Relaxed structures from a DFT study of Ru(CH2CHCHCH2)(PhEt) adsorbed on Ru(10-15)

They can include metastable forms and reference structures, such as a clean host or a free molecule. Learned potentials proposed many of the starting structures, and made any amorphous part.

A slab (C12H16Ru101), relaxed in rev-vdW-DF2 with the first 50 atoms held:
129
Lattice="14.2115 0 0 -6.4626 11.9131 0 0 0 25" pbc="T T F"
Ru 7.378 0.919 6
Ru 6.086 3.301 6
Ru 4.793 5.684 6
Ru 3.501 8.067 6
Ru 2.208 10.449 6
Ru 0.273 0.148 6.134
Ru -1.02 2.53 6.134
Ru -2.312 4.913 6.134
Ru -3.605 7.296 6.134
Ru -4.897 9.678 6.134
Ru 4.793 1.058 6.803
Ru 3.501 3.441 6.803
Ru 2.208 5.824 6.803
Ru 0.916 8.206 6.803
Ru -0.377 10.589 6.803
Ru 11.899 0.287 6.937
Ru 10.607 2.67 6.937
Ru 9.314 5.053 6.937
Ru 8.022 7.435 6.937
Ru 6.729 9.818 6.937
Ru 2.208 1.198 7.607
Ru 0.916 3.581 7.607
Ru -0.377 5.963 7.607
Ru -1.669 8.346 7.607
Ru -2.962 10.729 7.607
Ru 9.314 0.427 7.741
Ru 8.022 2.81 7.741
Ru 6.729 5.192 7.741
Ru 5.437 7.575 7.741
Ru 4.144 9.957 7.741
Ru -0.377 1.338 8.411
Ru -1.669 3.72 8.411
Ru -2.962 6.103 8.411
Ru -4.254 8.485 8.411
Ru -5.547 10.868 8.411
Ru 6.729 0.567 8.544
Ru 5.437 2.949 8.544
Ru 4.144 5.332 8.544
Ru 2.852 7.714 8.544
Ru 1.559 10.097 8.544
Ru 11.25 1.477 9.214
Ru 9.957 3.86 9.214
Ru 8.665 6.242 9.214
Ru 7.372 8.625 9.214
Ru 6.08 11.008 9.214
Ru 4.144 0.706 9.348
Ru 2.852 3.089 9.348
Ru 1.559 5.471 9.348
Ru 0.267 7.854 9.348
Ru -1.026 10.237 9.348
Ru 8.671 1.621 10.014
Ru 7.376 3.996 10.017
Ru 6.091 6.382 10.02
Ru 4.793 8.767 10.011
Ru 3.498 11.145 10.007
Ru 1.571 0.854 10.117
Ru 0.276 3.232 10.115
Ru -1.023 5.62 10.133
Ru -2.317 7.989 10.123
Ru -3.601 10.383 10.127
Ru 6.08 1.769 10.805
Ru 4.793 4.136 10.803
Ru 3.492 6.525 10.8
Ru 2.203 8.905 10.794
Ru 0.906 11.279 10.803
Ru 13.171 0.972 10.94
Ru 10.583 5.746 10.939
Ru 8 10.521 10.934
Ru 11.88 3.38 10.963
Ru 9.296 8.116 10.965
Ru 3.474 1.889 11.649
Ru -1.698 11.422 11.649
Ru 10.591 1.105 11.69
Ru 9.32 3.466 11.716
Ru 2.187 4.266 11.654
Ru 7.993 5.892 11.72
Ru 0.875 6.649 11.651
Ru 6.7 8.263 11.72
Ru -0.415 9.035 11.656
Ru 5.406 10.636 11.718
Ru 0.873 2.024 12.328
Ru -0.371 4.415 12.328
Ru -1.718 6.783 12.347
Ru -2.981 9.195 12.327
Ru -4.301 11.554 12.335
Ru 7.959 1.218 12.476
Ru 5.368 6.015 12.485
Ru 4.089 8.385 12.474
Ru 2.794 10.768 12.474
Ru 6.698 3.629 12.564
Ru 12.617 2.21 13.137
Ru 11.276 4.593 13.141
Ru 8.688 9.395 13.098
Ru 7.403 11.723 13.117
Ru 5.482 1.434 13.243
Ru 4.199 3.813 13.242
Ru 2.889 6.199 13.238
Ru 9.96 6.934 13.236
Ru 1.598 8.574 13.232
Ru 0.307 10.953 13.242
Ru 8.715 4.61 14.015
H 9.65 1.939 14.256
H 11.335 0.231 14.681
C 12.292 0.741 14.822
C 9.834 2.881 14.797
C 8.691 8.053 14.939
C 11.28 3.107 15.033
H 6.617 7.397 14.961
H 8.375 9.14 15.063
C 12.315 2.116 15.243
C 7.649 7.095 15.17
H 13.068 0.097 15.289
C -4.158 7.716 15.295
H -3.409 8.497 15.425
H 11.528 4.03 15.578
C 10.325 6.377 15.638
H 9.223 2.876 15.722
C 7.89 5.838 15.748
H -1.006 2.474 15.771
H 5.843 5.212 15.789
C 9.267 5.438 15.947
H -2.86 6.122 15.912
H 6.974 3.995 16.388
C 6.756 5.076 16.395
H 9.49 4.658 16.679
C 6.51 5.549 17.835
H 6.243 6.616 17.853
H 5.687 4.981 18.294
H 7.407 5.415 18.458

A slab (C12H16Ru101), relaxed in rev-vdW-DF2 with the first 50 atoms held:
129
Lattice="14.2115 0 0 -6.4626 11.9131 0 0 0 25" pbc="T T F"
Ru 7.378 0.919 6
Ru 6.086 3.301 6
Ru 4.793 5.684 6
Ru 3.501 8.067 6
Ru 2.208 10.449 6
Ru 0.273 0.148 6.134
Ru -1.02 2.53 6.134
Ru -2.312 4.913 6.134
Ru -3.605 7.296 6.134
Ru -4.897 9.678 6.134
Ru 4.793 1.058 6.803
Ru 3.501 3.441 6.803
Ru 2.208 5.824 6.803
Ru 0.916 8.206 6.803
Ru -0.377 10.589 6.803
Ru 11.899 0.287 6.937
Ru 10.607 2.67 6.937
Ru 9.314 5.053 6.937
Ru 8.022 7.435 6.937
Ru 6.729 9.818 6.937
Ru 2.208 1.198 7.607
Ru 0.916 3.581 7.607
Ru -0.377 5.963 7.607
Ru -1.669 8.346 7.607
Ru -2.962 10.729 7.607
Ru 9.314 0.427 7.741
Ru 8.022 2.81 7.741
Ru 6.729 5.192 7.741
Ru 5.437 7.575 7.741
Ru 4.144 9.957 7.741
Ru -0.377 1.338 8.411
Ru -1.669 3.72 8.411
Ru -2.962 6.103 8.411
Ru -4.254 8.485 8.411
Ru -5.547 10.868 8.411
Ru 6.729 0.567 8.544
Ru 5.437 2.949 8.544
Ru 4.144 5.332 8.544
Ru 2.852 7.714 8.544
Ru 1.559 10.097 8.544
Ru 11.25 1.477 9.214
Ru 9.957 3.86 9.214
Ru 8.665 6.242 9.214
Ru 7.372 8.625 9.214
Ru 6.08 11.008 9.214
Ru 4.144 0.706 9.348
Ru 2.852 3.089 9.348
Ru 1.559 5.471 9.348
Ru 0.267 7.854 9.348
Ru -1.026 10.237 9.348
Ru 8.667 1.625 10.009
Ru 7.385 4.005 10.018
Ru 6.09 6.386 10.016
Ru 4.797 8.77 10.01
Ru 3.498 11.146 10.003
Ru 1.571 0.835 10.103
Ru 0.269 3.245 10.107
Ru -1.019 5.617 10.118
Ru -2.309 7.998 10.121
Ru -3.605 10.378 10.126
Ru 6.075 1.759 10.798
Ru 4.774 4.133 10.802
Ru 3.496 6.521 10.795
Ru 2.197 8.9 10.796
Ru 0.906 11.287 10.794
Ru 10.587 5.744 10.941
Ru 9.298 8.124 10.94
Ru 13.176 0.971 10.956
Ru 11.883 3.351 10.954
Ru 8.002 10.537 10.977
Ru 3.476 1.888 11.626
Ru 2.191 4.285 11.603
Ru -1.698 11.413 11.65
Ru 10.566 1.114 11.697
Ru 9.302 3.494 11.737
Ru 7.995 5.884 11.744
Ru 0.895 6.653 11.651
Ru 6.706 8.27 11.725
Ru -0.404 9.034 11.653
Ru 5.427 10.636 11.705
Ru 0.871 2.051 12.299
Ru -1.703 6.778 12.336
Ru -2.999 9.156 12.334
Ru -4.272 11.555 12.341
Ru -0.427 4.362 12.373
Ru 7.961 1.244 12.47
Ru 6.674 3.625 12.475
Ru 5.395 6.001 12.475
Ru 4.092 8.39 12.469
Ru 2.786 10.758 12.463
Ru 11.287 4.614 13.097
Ru 10.01 6.947 13.087
Ru 8.716 9.344 13.112
Ru 5.495 1.418 13.234
Ru 12.56 2.214 13.161
Ru 2.921 6.236 13.24
Ru 1.606 8.584 13.237
Ru 0.315 10.968 13.236
Ru 7.435 11.78 13.215
Ru 4.219 3.827 13.314
H 2.558 3.037 13.637
H 10.757 0.045 14.235
H 1.452 5.11 14.583
C 11.694 0.42 14.657
Ru 0.461 2.474 14.839
C 2.532 3.193 14.81
H -4.815 9.614 14.947
H 5.969 10.304 14.92
C 6.247 11.36 14.979
H 2.926 1.081 15.068
C 11.727 1.752 15.15
H 10.786 2.31 15.194
C 1.635 4.237 15.238
H 7.651 9.003 15.254
C 2.479 1.962 15.542
C 8.558 9.453 15.698
C 7.384 11.777 15.737
C 12.822 2.141 16.018
C -0.36 1.19 16.338
C 0.836 4.028 16.384
H 8.979 8.699 16.378
C 8.294 10.774 16.409
H 2.543 1.984 16.635
H 0.044 4.754 16.582
H -4.955 11.263 16.633
H -1.562 2.982 16.688
H 0.198 1.3 17.272
H 1.233 3.515 17.265
H 7.835 10.554 17.394
